Relaxed surfaces of LaCd2Cu9 (P63/mmc)

Miller indices refer to the conventional cell with roughly a = 5.1 Å, c = 16.2 Å. A slab's termination, or an adsorbate's site, needn't be the most stable one. Unless it was free, the lattice is the bulk crystal's, which may come from another functional.

A (10-10) slab (12 Cd, 54 Cu and 6 La atoms), relaxed in r2SCAN:
72
Lattice="5.0527 0 0 0 16.0496 0 0 0 27.3265" pbc="T T F"
La 0 12.037 7.739
Cu 0 4.012 7.904
Cu 2.526 9.953 7.934
Cu 2.526 14.121 7.934
Cd 0 8.511 7.993
Cd 0 15.563 7.993
Cu 1.222 1.951 8.612
Cu 3.83 1.951 8.612
Cu 1.222 6.074 8.612
Cu 3.83 6.074 8.612
Cu 2.526 4.012 8.842
Cu 2.526 12.037 9.205
Cu 2.526 0.026 9.364
Cu 2.526 7.999 9.364
Cu 1.255 10.016 10.049
Cu 3.798 10.016 10.049
Cu 1.255 14.058 10.049
Cu 3.798 14.058 10.049
Cu 2.526 2.057 10.735
La 0 4.012 10.678
Cu 2.526 5.968 10.735
Cu 0 12.037 10.658
Cd 0 0.544 10.836
Cd 0 7.481 10.836
Cd 2.526 8.57 12.215
Cu 0 10.014 12.207
La 2.526 12.037 12.182
Cu 0 14.06 12.207
Cd 2.526 15.504 12.215
Cu 2.526 4.012 12.267
Cu 1.272 1.975 12.917
Cu 3.781 1.975 12.917
Cu 1.272 6.05 12.917
Cu 3.781 6.05 12.917
Cu 0 4.012 13.637
Cu 0 0 13.663
Cu 0 8.025 13.663
Cu 0 12.037 13.69
Cu 1.272 10 14.409
Cu 3.781 10 14.409
Cu 1.272 14.075 14.409
Cu 3.781 14.075 14.409
Cd 2.526 0.545 15.112
Cu 0 1.99 15.12
La 2.526 4.012 15.145
Cu 0 6.035 15.12
Cd 2.526 7.479 15.112
Cu 2.526 12.037 15.06
Cd 0 8.568 16.491
Cd 0 15.506 16.491
Cu 2.526 10.081 16.592
La 0 12.037 16.649
Cu 2.526 13.993 16.592
Cu 0 4.012 16.669
Cu 1.255 1.992 17.278
Cu 3.798 1.992 17.278
Cu 1.255 6.033 17.278
Cu 3.798 6.033 17.278
Cu 2.526 8.05 17.962
Cu 2.526 16.024 17.962
Cu 2.526 4.012 18.121
Cu 2.526 12.037 18.484
Cu 1.222 9.975 18.715
Cu 3.83 9.975 18.715
Cu 1.222 14.099 18.715
Cu 3.83 14.099 18.715
Cd 0 0.486 19.333
Cd 0 7.538 19.333
Cu 2.526 1.928 19.393
Cu 2.526 6.096 19.393
Cu 0 12.037 19.422
La 0 4.012 19.587

A (11-24) slab (20 Cd, 90 Cu and 10 La atoms), relaxed in r2SCAN:
120
Lattice="8.7515 0 0 0 18.966 0 0 0 26.3679" pbc="T T F"
Cu 1.445 8.348 8.092
Cu 7.306 17.831 8.092
Cu 8.691 0.724 8.832
La 2.933 0.765 8.784
Cd 7.195 4.986 8.789
Cu 0.06 10.207 8.832
La 5.818 10.248 8.784
Cd 1.557 14.469 8.789
Cu 5.91 0.706 8.863
Cu 2.841 10.189 8.863
Cu 0.682 3.142 9.033
Cu 4.353 5.342 9.044
Cu 3.597 7.74 8.961
Cu 8.048 7.73 8.954
Cu 8.069 12.625 9.033
Cu 4.398 14.825 9.044
Cu 0.703 17.213 8.954
Cu 5.155 17.223 8.961
Cu 5.146 3.091 9.07
Cu 3.605 12.573 9.07
Cd 1.467 5.808 9.165
Cd 7.284 15.291 9.165
Cu 5.822 7.095 9.89
Cu 2.93 16.578 9.89
Cu 7.296 2.421 9.974
Cu 1.456 11.904 9.974
Cd 2.903 3.622 10.694
Cd 5.848 13.105 10.694
Cu 0.763 1.723 11.018
Cu 5.115 1.719 11.043
La 1.444 8.809 10.995
Cu 4.432 8.846 10.984
Cu 7.204 8.843 10.965
Cu 3.637 11.202 11.043
Cu 7.989 11.206 11.018
Cu 1.547 18.326 10.965
Cu 4.319 18.329 10.984
La 7.308 18.292 10.995
Cu 3.643 6.418 11.081
Cu 7.974 6.432 11.078
Cu 0.777 15.915 11.078
Cu 5.108 15.901 11.081
Cu 8.71 4.076 11.153
Cu 0.042 13.559 11.153
Cd 5.814 4.523 11.471
Cd 2.938 14.006 11.471
Cu 2.919 1.11 12.055
Cu 1.455 5.747 12.148
Cu 5.832 10.593 12.055
Cu 7.296 15.23 12.148
Cd 7.29 2.281 12.902
Cd 1.462 11.764 12.902
Cu 0.746 0.396 13.118
Cu 8.006 9.879 13.118
Cu 5.12 0.406 13.176
Cu 4.376 2.753 13.184
Cu 3.632 5.099 13.192
Cu 8.006 5.109 13.249
Cu 0.013 7.494 13.184
Cu 2.89 7.494 13.184
La 5.824 7.494 13.184
Cu 3.632 9.889 13.176
Cu 4.376 12.236 13.184
Cu 0.746 14.592 13.249
Cu 5.12 14.582 13.192
La 2.928 16.977 13.184
Cu 5.861 16.977 13.184
Cu 8.738 16.977 13.184
Cd 1.462 3.224 13.466
Cd 7.29 12.707 13.466
Cu 1.455 9.241 14.22
Cu 7.296 18.724 14.22
Cu 5.832 4.395 14.313
Cu 2.919 13.878 14.313
Cd 2.938 0.983 14.897
Cd 5.814 10.466 14.897
Cu 0.042 1.429 15.215
Cu 8.71 10.912 15.215
Cu 3.637 3.786 15.324
Cu 7.989 3.782 15.35
Cu 3.643 8.57 15.287
Cu 7.974 8.556 15.289
Cu 0.763 13.265 15.35
Cu 5.115 13.269 15.324
Cu 0.777 18.039 15.289
Cu 5.108 18.053 15.287
Cu 4.432 6.143 15.384
Cu 7.204 6.145 15.403
La 1.444 6.18 15.373
Cu 1.547 15.628 15.403
Cu 4.319 15.626 15.384
La 7.308 15.663 15.373
Cd 5.848 1.883 15.673
Cd 2.903 11.366 15.673
Cu 1.456 3.084 16.394
Cu 7.296 12.567 16.394
Cu 5.822 7.893 16.478
Cu 2.93 17.376 16.478
Cd 1.467 9.18 17.203
Cd 7.284 18.663 17.203
Cu 4.398 0.163 17.324
Cu 3.605 2.415 17.298
Cu 8.069 2.363 17.335
Cu 4.353 9.646 17.324
Cu 0.682 11.846 17.335
Cu 5.146 11.898 17.298
Cu 3.597 7.248 17.407
Cu 8.048 7.258 17.414
Cu 0.703 16.741 17.414
Cu 5.155 16.731 17.407
Cu 0.06 4.782 17.536
Cu 2.841 4.799 17.504
Cu 5.91 14.282 17.504
Cu 8.691 14.265 17.536
Cd 1.557 0.519 17.579
La 5.818 4.74 17.584
Cd 7.195 10.002 17.579
La 2.933 14.223 17.584
Cu 1.445 6.64 18.276
Cu 7.306 16.123 18.276

A (10-13) slab (16 Cd, 72 Cu and 8 La atoms), relaxed in r2SCAN with the first 35 atoms held:
96
Lattice="5.0527 0 0 2.5263 20.7344 0 0 0 29.0666" pbc="T T F"
Cd 2.526 7.539 12.102
Cu 2.526 12.088 12.054
Cu 2.526 14.598 12.211
Cu 5.053 1.259 12.618
Cd 2.526 17.444 12.666
Cu 5.053 3.758 12.789
Cu 5.053 6.212 12.901
Cu 5.053 8.666 13.012
Cd 5.053 15.713 13.135
Cu 5.053 11.164 13.183
Cu 5.053 18.56 13.59
Cu 2.526 0.336 13.747
Cd 2.526 4.885 13.699
Cu 3.797 13.204 13.915
Cu 6.308 13.204 13.915
La 2.526 10.241 14.312
Cu 1.255 2.381 14.472
Cu 3.797 2.381 14.472
Cu 2.526 15.194 14.594
Cu 1.271 7.272 14.716
Cu 3.782 7.272 14.716
La 2.526 20.146 14.876
Cu 3.797 17.183 15.273
Cu 6.308 17.183 15.273
Cu 5.053 9.318 15.441
Cd 5.053 4.768 15.489
Cu 5.053 11.828 15.598
Cu 5.053 19.223 16.005
Cd 5.053 14.674 16.053
Cu 2.526 0.987 16.176
Cu 2.526 3.441 16.288
Cu 2.526 5.895 16.399
Cd 2.526 12.943 16.522
Cu 2.526 8.394 16.57
Cu 2.526 15.789 16.977
Cu 2.526 20.58 8.084
La 5.053 5.034 8.203
Cu 3.845 12.732 8.161
Cu 6.26 12.732 8.161
Cu 1.292 1.926 8.598
Cu 3.761 1.926 8.598
Cu 5.053 14.865 8.684
Cd 5.053 10.332 8.868
Cu 5.053 17.383 8.954
Cu 2.526 3.994 9.192
Cd 5.053 20.172 9.176
Cu 2.526 6.477 9.427
Cu 2.526 8.879 9.556
Cu 2.526 11.364 9.646
Cu 2.526 14.126 9.608
Cd 2.526 18.375 9.642
Cd 5.053 7.667 10.238
Cu 5.053 0.594 10.276
Cu 5.053 3.135 10.317
Cu 3.775 15.997 10.53
Cu 6.33 15.997 10.53
La 5.053 13.064 10.91
Cu 1.257 5.15 11.07
Cu 3.796 5.15 11.07
Cu 5.053 17.977 11.244
Cu 1.269 10.022 11.36
Cu 3.784 10.022 11.36
La 2.526 2.209 11.494
Cu 3.775 19.945 11.913
Cu 6.33 19.945 11.913
Cd 5.053 2.127 17.058
Cu 2.526 18.319 17.107
Cu 1.286 10.44 17.266
Cu 3.767 10.44 17.266
La 5.053 7.456 17.708
Cu 3.784 20.368 17.826
Cu 6.321 20.368 17.826
Cu 5.053 12.421 17.918
Cu 1.269 4.501 18.113
Cu 3.783 4.501 18.113
La 5.053 17.322 18.276
Cu 3.776 14.39 18.659
Cu 6.329 14.39 18.659
Cu 2.526 6.527 18.846
Cd 2.526 1.98 18.934
Cu 2.526 9.141 19.015
Cd 2.526 11.957 19.484
Cu 2.526 19.012 19.529
Cu 5.053 0.761 19.631
Cu 2.526 16.248 19.592
Cu 5.053 3.154 19.744
Cd 5.053 10.183 19.861
Cu 5.053 5.616 20
Cu 5.053 12.972 20.207
Cd 5.053 20.053 20.316
Cu 1.217 7.705 20.505
Cu 3.835 7.705 20.505
Cu 5.053 15.515 20.5
La 2.526 4.591 20.969
Cu 3.846 17.654 21.022
Cu 6.259 17.654 21.022

A (0001) slab (4 Cd, 18 Cu and 2 La atoms), relaxed in r2SCAN with the first 9 atoms held:
24
Lattice="5.0527 0 0 -2.5263 4.3757 0 0 0 31.1681" pbc="T T F"
Cu 1.271 0.734 13.875
Cu 3.782 0.734 13.875
Cu 2.526 2.908 13.875
Cd 0 2.917 15.323
Cu 0 0 15.845
Cd 2.526 1.459 16.366
Cu 0 1.468 17.815
Cu -1.255 3.642 17.815
Cu 1.255 3.642 17.815
Cu 0 0 7.88
Cd 0 2.917 8.439
Cu 1.277 0.737 9.76
Cu 3.776 0.737 9.76
Cu 2.526 2.902 9.76
Cu 0 0 11.816
Cu 2.526 1.459 11.798
La 0 2.917 11.91
La 2.526 1.459 19.78
Cu 0 0 19.873
Cu 0 2.917 19.864
Cu 0 1.461 21.908
Cu -1.261 3.645 21.908
Cu 1.261 3.645 21.908
Cd 2.526 1.459 23.048

A (0001) slab (8 Cd, 36 Cu and 4 La atoms), relaxed in r2SCAN:
48
Lattice="5.0527 0 0 0 8.7515 0 0 0 31.6896" pbc="T T F"
Cu 0 0.015 7.887
Cd 2.526 7.374 8.494
Cd 0 2.851 8.564
Cu 1.263 5.091 9.746
Cu 3.79 5.091 9.746
Cu 0 7.252 9.737
Cu 1.279 0.743 9.777
Cu 3.774 0.743 9.777
Cu 2.526 2.926 9.783
Cu 2.526 1.443 11.806
Cu 2.526 4.386 11.801
Cu 0 5.848 11.795
Cu 0 8.742 11.807
La 0 2.924 11.914
La 2.526 7.286 11.899
Cu 1.27 0.731 13.864
Cu 3.783 0.731 13.864
Cu 2.526 2.908 13.857
Cu 1.255 5.11 13.859
Cu 3.797 5.11 13.859
Cu 0 7.287 13.867
Cd 0 2.915 15.348
Cd 2.526 7.293 15.355
Cu 0 0.005 15.85
Cu 2.526 4.371 15.84
Cd 2.526 1.461 16.342
Cd 0 5.834 16.335
Cu 0 1.467 17.832
Cu 1.257 3.644 17.826
Cu 3.796 3.644 17.826
Cu 2.526 5.84 17.822
Cu 1.271 8.017 17.83
Cu 3.782 8.017 17.83
La 2.526 1.452 19.776
La 0 5.841 19.791
Cu 0 2.932 19.884
Cu 2.526 4.385 19.883
Cu 2.526 7.279 19.895
Cu 0 8.741 19.889
Cu 0 1.45 21.907
Cu 1.247 3.633 21.913
Cu 3.805 3.633 21.913
Cu 1.264 8.037 21.944
Cu 3.789 8.037 21.944
Cu 2.526 5.875 21.953
Cd 2.526 1.524 23.126
Cd 0 5.753 23.196
Cu 2.526 4.361 23.802

A (10-14) slab (16 Cd, 72 Cu and 8 La atoms), relaxed in r2SCAN:
96
Lattice="5.0527 0 0 0 23.7475 0 0 0 28.5144" pbc="T T F"
La 2.526 1.714 7.991
Cu 1.224 22.287 8.035
Cu 3.828 22.287 8.035
Cd 0 19.798 8.55
Cu 0 0.53 8.814
Cu 1.317 9.345 8.972
Cu 3.736 9.345 8.972
Cd 2.526 6.848 9.325
Cu 0 2.94 9.386
Cu 2.526 20.691 9.385
Cu 0 5.298 9.804
Cu 2.526 11.405 9.811
Cu 2.526 23.247 9.82
Cu 0 17.153 10.008
Cu 0 7.748 10.22
Cd 2.526 4.006 10.359
Cu 2.526 13.876 10.512
Cu 0 10.587 10.552
Cu 1.267 1.391 10.833
Cu 3.785 1.391 10.833
Cu 1.288 19.056 10.84
Cu 3.764 19.056 10.84
La 0 22.184 10.882
Cd 2.526 16.543 11.154
Cd 0 14.754 11.327
Cu 1.259 6.174 11.74
Cu 3.794 6.174 11.74
La 2.526 9.283 11.698
Cu 1.25 12.257 11.809
Cu 3.803 12.257 11.809
Cu 2.526 21.016 11.823
Cd 0 3.603 12.184
Cu 2.526 23.501 12.328
Cu 0 17.489 12.368
Cu 0 8.109 12.71
Cu 2.526 2.177 12.793
Cu 0 19.973 12.799
Cu 2.526 14.067 12.899
Cu 2.526 4.613 13.221
Cu 0 10.589 13.16
Cd 0 0.769 13.391
Cu 2.526 7.092 13.67
La 2.526 18.883 13.813
Cu 1.271 21.905 13.795
Cu 3.782 21.905 13.795
Cu 1.245 15.911 13.851
Cu 3.808 15.911 13.851
Cd 0 13.355 14.176
Cd 2.526 11.564 14.338
Cu 1.255 3.014 14.72
Cu 3.797 3.014 14.72
La 0 6.036 14.702
Cu 1.281 9.009 14.663
Cu 3.771 9.009 14.663
Cu 0 17.828 14.844
Cd 2.526 0.402 15.123
Cu 0 20.306 15.294
Cu 2.526 14.33 15.354
Cu 0 10.852 15.615
Cu 2.526 4.946 15.716
Cu 0 22.742 15.721
Cu 2.526 16.81 15.804
Cu 2.526 7.43 16.146
Cu 0 1.418 16.186
Cd 2.526 21.316 16.331
Cu 0 3.903 16.691
Cu 1.277 12.662 16.705
Cu 3.776 12.662 16.705
La 0 15.636 16.817
Cu 1.267 18.745 16.774
Cu 3.785 18.745 16.774
Cd 2.526 10.165 17.187
Cd 0 8.377 17.361
La 2.526 2.735 17.632
Cu 1.238 5.864 17.674
Cu 3.815 5.864 17.674
Cu 1.259 23.528 17.682
Cu 3.794 23.528 17.682
Cu 0 11.043 18.002
Cu 2.526 14.332 17.962
Cd 0 20.914 18.155
Cu 2.526 17.171 18.294
Cu 2.526 7.766 18.506
Cu 0 1.672 18.694
Cu 0 13.514 18.704
Cu 2.526 19.621 18.711
Cu 0 4.228 19.129
Cu 2.526 21.979 19.128
Cd 0 18.072 19.189
Cu 1.209 15.574 19.543
Cu 3.843 15.574 19.543
Cu 2.526 0.641 19.701
Cd 2.526 5.121 19.964
Cu 1.302 2.632 20.479
Cu 3.751 2.632 20.479
La 0 23.205 20.524

A (10-16) slab (20 Cd, 90 Cu and 10 La atoms), relaxed in r2SCAN:
120
Lattice="5.0527 0 0 0 30.7715 0 0 0 27.0514" pbc="T T F"
Cu 0 6.458 8.043
Cu 1.302 17.324 8.124
Cu 3.751 17.324 8.124
Cd 2.526 14.79 8.184
Cu 0 25.08 8.304
Cu 2.526 5.585 8.475
La 0 20.605 8.616
Cd 2.526 28.944 8.714
Cu 1.312 0.719 8.817
Cu 3.741 0.719 8.817
Cu 0 27.363 8.913
Cd 2.526 25.885 9.046
Cu 0 8.703 9.079
Cu 2.526 11.943 9.153
Cu 0 15.533 9.182
La 0 3.881 9.304
Cu 2.526 19.124 9.286
Cu 1.267 23.297 9.252
Cu 3.786 23.297 9.252
Cu 0 29.658 9.75
Cu 2.526 2.539 9.999
Cd 2.526 9.355 10.034
Cu 0 18.011 10.027
Cu 1.271 6.826 10.09
Cu 3.781 6.826 10.09
Cd 0 11.16 10.156
Cu 2.526 21.409 10.215
Cu 1.242 13.668 10.319
Cu 3.81 13.668 10.319
Cu 0 1.342 10.748
La 2.526 16.723 10.9
Cu 2.526 4.859 10.997
Cd 0 25.21 11.001
Cu 1.259 27.795 10.959
Cu 3.794 27.795 10.959
Cu 2.526 23.624 11.306
Cu 0 8.415 11.44
Cu 1.261 19.643 11.419
Cu 3.792 19.643 11.419
La 2.526 0.071 11.523
Cu 2.526 11.85 11.535
Cu 0 15.4 11.638
Cd 0 22.183 11.597
Cu 1.249 3.022 12.145
Cu 3.804 3.022 12.145
Cu 2.526 25.962 12.103
Cd 0 5.607 12.334
Cu 0 29.548 12.253
Cu 2.526 14.206 12.419
Cd 2.526 7.397 12.56
Cu 0 17.75 12.553
Cu 1.286 10.029 12.707
Cu 3.767 10.029 12.707
Cu 2.526 28.303 13.023
Cu 0 1.12 13.209
La 0 12.941 13.189
Cd 2.526 21.502 13.234
Cu 1.258 24.117 13.331
Cu 3.795 24.117 13.331
Cu 2.526 4.638 13.526
Cu 0 20.023 13.526
Cu 1.258 15.93 13.721
Cu 3.795 15.93 13.721
Cu 0 8.156 13.842
Cd 2.526 18.545 13.817
La 0 27.106 13.862
Cu 2.526 11.744 14.028
Cu 1.286 30.018 14.344
Cu 3.767 30.018 14.344
Cd 2.526 1.878 14.491
Cu 0 22.297 14.498
Cu 2.526 25.841 14.632
Cd 0 3.668 14.717
Cu 0 10.499 14.798
Cu 1.249 6.254 14.906
Cu 3.804 6.254 14.906
Cu 2.526 14.085 14.948
Cu 0 24.647 15.414
La 2.526 9.204 15.528
Cd 0 17.864 15.454
Cu 2.526 28.197 15.517
Cu 0 0.86 15.611
Cu 1.261 20.404 15.632
Cu 3.792 20.404 15.632
Cu 2.526 16.423 15.745
Cd 0 14.836 16.05
Cu 2.526 4.416 16.055
Cu 1.259 12.252 16.092
Cu 3.794 12.252 16.092
La 2.526 23.324 16.152
Cu 0 7.933 16.303
Cu 1.242 26.379 16.733
Cu 3.81 26.379 16.733
Cu 2.526 18.637 16.837
Cd 0 28.887 16.895
Cu 1.271 2.45 16.961
Cu 3.781 2.45 16.961
Cu 0 22.036 17.025
Cd 2.526 30.692 17.017
Cu 2.526 6.737 17.052
Cu 0 10.389 17.301
La 0 5.395 17.747
Cu 1.267 16.75 17.799
Cu 3.786 16.75 17.799
Cu 2.526 20.922 17.765
Cu 0 24.514 17.869
Cu 2.526 28.104 17.898
Cu 0 0.572 17.972
Cd 2.526 14.162 18.005
Cu 0 12.683 18.138
Cu 1.312 8.556 18.234
Cu 3.741 8.556 18.234
Cd 2.526 11.103 18.337
La 0 19.442 18.435
Cu 2.526 3.69 18.576
Cu 0 14.967 18.748
Cu 1.302 22.723 18.928
Cu 3.751 22.723 18.928
Cd 2.526 25.257 18.868
Cu 0 2.818 19.009

A (20-21) slab (20 Cd, 90 Cu and 10 La atoms), relaxed in r2SCAN with the first 43 atoms held:
120
Lattice="5.0527 0 0 2.5263 32.3961 0 0 0 26.2984" pbc="T T F"
Cu 1.255 5.507 11.162
Cu 3.797 5.507 11.162
Cu 5.053 21.704 11.176
La 5.053 11.533 11.252
Cd 2.526 23.14 11.363
Cu 2.526 13.558 11.519
Cu 3.782 29.754 11.533
Cu 6.324 29.754 11.533
Cu 2.526 3.385 11.614
Cd 5.053 14.992 11.724
Cu 2.526 27.632 11.975
Cu 2.526 7.36 12.156
Cu 5.053 19.484 12.336
Cd 2.526 32.125 12.587
Cu 2.526 11.336 12.698
Cu 2.526 1.163 12.792
Cu 3.797 17.363 12.779
Cu 6.308 17.363 12.779
Cd 5.053 23.977 12.949
La 5.053 3.188 13.059
Cu 1.255 9.213 13.149
Cu 3.797 9.213 13.149
Cu 2.526 25.413 13.135
Cu 2.526 15.312 13.24
Cu 2.526 5.21 13.344
Cu 3.797 21.41 13.33
Cu 6.308 21.41 13.33
La 5.053 27.435 13.42
Cd 5.053 6.647 13.53
Cu 1.255 13.26 13.7
Cu 3.797 13.26 13.7
Cu 2.526 29.46 13.687
Cu 2.526 19.287 13.781
Cd 5.053 30.894 13.892
Cu 5.053 11.139 14.143
Cu 2.526 23.263 14.323
Cu 2.526 2.991 14.504
Cd 5.053 15.631 14.755
Cu 1.271 0.869 14.946
Cu 3.782 0.869 14.946
Cu 2.526 27.238 14.865
Cu 2.526 17.065 14.96
Cd 2.526 7.483 15.116
Cu 2.526 20.075 8.106
Cu 5.053 7.879 8.169
Cd 2.526 0.309 8.442
Cu 5.053 11.905 8.478
Cu 5.053 1.606 8.589
Cu 3.753 17.958 8.583
Cu 6.353 17.958 8.583
La 2.526 3.807 8.674
Cd 2.526 24.538 8.733
Cu 1.248 9.795 8.901
Cu 3.805 9.795 8.901
Cu 5.053 25.993 8.906
Cu 5.053 19.968 9.031
La 2.526 28.042 9.023
Cu 5.053 5.739 9.074
Cd 2.526 7.265 9.085
Cu 5.053 15.903 9.092
Cu 3.752 22.031 9.058
Cu 6.354 22.031 9.058
Cu 1.24 13.84 9.43
Cu 3.813 13.84 9.43
Cu 5.053 30.094 9.407
Cu 2.526 11.772 9.532
Cd 2.526 31.42 9.54
Cu 5.053 23.862 10.016
Cu 5.053 3.559 10.134
Cd 2.526 16.18 10.308
Cu 5.053 27.862 10.475
Cu 1.261 1.483 10.67
Cu 3.791 1.483 10.67
Cu 5.053 17.723 10.652
La 2.526 19.702 10.847
Cd 5.053 8.078 10.887
Cu 2.526 9.546 10.984
Cu 3.78 25.745 11.008
Cu 6.325 25.745 11.008
Cu 5.053 31.807 11.151
Cu 5.053 8.973 15.331
La 5.053 19.09 15.267
Cu 3.782 25.142 15.323
Cu 6.323 25.142 15.323
Cu 2.526 31.205 15.331
Cu 1.274 4.88 15.474
Cu 3.779 4.88 15.474
Cu 2.526 21.096 15.49
La 2.526 10.931 15.636
Cd 5.053 22.547 15.65
Cu 5.053 12.91 15.826
Cu 3.794 29.125 15.817
Cu 6.311 29.125 15.817
Cu 5.053 2.764 16.004
Cd 2.526 14.465 16.178
Cu 5.053 6.779 16.438
Cu 5.053 27.028 16.378
Cd 5.053 31.588 16.932
Cu 2.526 18.893 17.019
Cu 5.053 0.527 17.07
Cu 3.812 16.817 17.065
Cu 6.293 16.817 17.065
Cd 2.526 23.379 17.258
Cu 1.302 8.6 17.43
Cu 3.751 8.6 17.43
Cu 5.053 14.744 17.38
Cu 5.053 24.738 17.371
La 2.526 2.57 17.45
Cu 5.053 10.666 17.465
Cu 3.828 20.903 17.537
Cu 6.278 20.903 17.537
Cu 5.053 4.644 17.567
Cd 2.526 6.089 17.744
La 2.526 26.831 17.801
Cu 1.299 12.683 17.893
Cu 3.754 12.683 17.893
Cu 5.053 29.004 17.901
Cu 5.053 18.78 18.017
Cd 2.526 30.313 18.039
Cu 2.526 10.562 18.374

A (11-24) slab (20 Cd, 90 Cu and 10 La atoms), relaxed in r2SCAN with the first 46 atoms held:
120
Lattice="8.7515 0 0 0 18.966 0 0 0 25.5575" pbc="T T F"
Cu 0 4.099 11.046
Cu 3.642 6.435 11.033
Cu 8.018 6.443 11.02
La 1.459 8.84 11.046
Cu 4.376 8.84 11.046
Cu 7.293 8.84 11.046
Cu 0 13.582 11.046
Cu 0.734 15.926 11.02
Cu 5.109 15.918 11.033
Cu 1.459 18.323 11.046
Cu 4.376 18.323 11.046
La 7.293 18.323 11.046
Cu 0.734 1.754 11.072
Cu 5.109 1.763 11.059
Cu 3.642 11.246 11.059
Cu 8.018 11.237 11.072
Cd 5.834 4.54 11.324
Cd 2.917 14.023 11.324
Cu 2.908 1.086 12.134
Cu 1.468 5.766 12.096
Cu 5.843 10.569 12.134
Cu 7.284 15.249 12.096
Cd 7.293 2.311 12.906
Cd 1.459 11.794 12.906
Cu 0.734 0.417 13.197
Cu 5.109 0.408 13.21
Cu 4.376 2.753 13.184
Cu 3.642 5.097 13.158
Cu 8.018 5.089 13.171
Cu 0 7.494 13.184
Cu 2.917 7.494 13.184
La 5.834 7.494 13.184
Cu 3.642 9.891 13.21
Cu 8.018 9.9 13.197
Cu 4.376 12.236 13.184
Cu 0.734 14.572 13.171
Cu 5.109 14.58 13.158
Cu 0 16.977 13.184
La 2.917 16.977 13.184
Cu 5.834 16.977 13.184
Cd 1.459 3.194 13.462
Cd 7.293 12.677 13.462
Cu 5.843 4.42 14.234
Cu 2.908 13.903 14.234
Cu 1.468 9.222 14.272
Cu 7.284 18.705 14.272
Cu 1.468 8.373 8.098
Cu 7.284 17.856 8.098
Cu 2.905 3.739 8.167
Cu 5.847 13.222 8.167
Cd 7.217 5.024 8.722
Cd 1.535 14.507 8.722
La 2.911 0.733 8.808
La 5.841 10.216 8.808
Cu 5.906 0.717 8.888
Cu 8.655 0.732 8.864
Cu 0.096 10.215 8.864
Cu 2.846 10.2 8.888
Cu 0.721 3.096 8.958
Cu 5.106 3.076 8.983
Cu 4.444 5.412 8.96
Cu 3.622 7.774 8.956
Cu 8.064 7.779 8.954
Cu 3.645 12.559 8.983
Cu 8.031 12.579 8.958
Cu 4.307 14.894 8.96
Cu 0.688 17.262 8.954
Cu 5.13 17.257 8.956
Cd 1.456 5.841 9.11
Cd 7.295 15.324 9.11
Cu 5.85 7.153 9.91
Cu 2.901 16.636 9.91
Cu 7.282 2.465 9.951
Cu 1.47 11.948 9.951
Cd 2.913 3.615 10.855
Cd 5.839 13.098 10.855
Cd 2.936 0.965 14.939
Cd 5.815 10.448 14.939
Cu 0.016 1.433 15.259
Cu 3.652 3.769 15.305
Cu 7.987 3.776 15.314
La 1.455 6.159 15.322
Cu 3.646 8.557 15.304
Cu 7.999 8.552 15.322
Cu 8.735 10.916 15.259
Cu 0.765 13.259 15.314
Cu 5.1 13.252 15.305
La 7.296 15.642 15.322
Cu 0.752 18.035 15.322
Cu 5.105 18.04 15.304
Cu 4.437 6.128 15.38
Cu 7.227 6.139 15.38
Cu 1.525 15.622 15.38
Cu 4.315 15.611 15.38
Cd 5.846 1.891 15.674
Cd 2.905 11.374 15.674
Cu 1.454 3.089 16.394
Cu 7.297 12.572 16.394
Cu 5.831 7.88 16.483
Cu 2.921 17.363 16.483
Cd 1.478 9.122 17.188
Cd 7.274 18.605 17.188
Cu 4.414 0.146 17.34
Cu 3.593 2.4 17.297
Cu 8.061 2.389 17.35
Cu 4.337 9.629 17.34
Cu 0.69 11.872 17.35
Cu 5.159 11.883 17.297
Cu 2.833 4.824 17.449
Cu 3.554 7.218 17.378
Cu 8.111 7.22 17.384
Cu 5.919 14.307 17.449
Cu 0.641 16.703 17.384
Cu 5.197 16.701 17.378
La 5.828 4.723 17.545
Cu 0.09 4.822 17.481
La 2.923 14.206 17.545
Cu 8.662 14.305 17.481
Cd 1.537 0.503 17.599
Cd 7.214 9.986 17.599
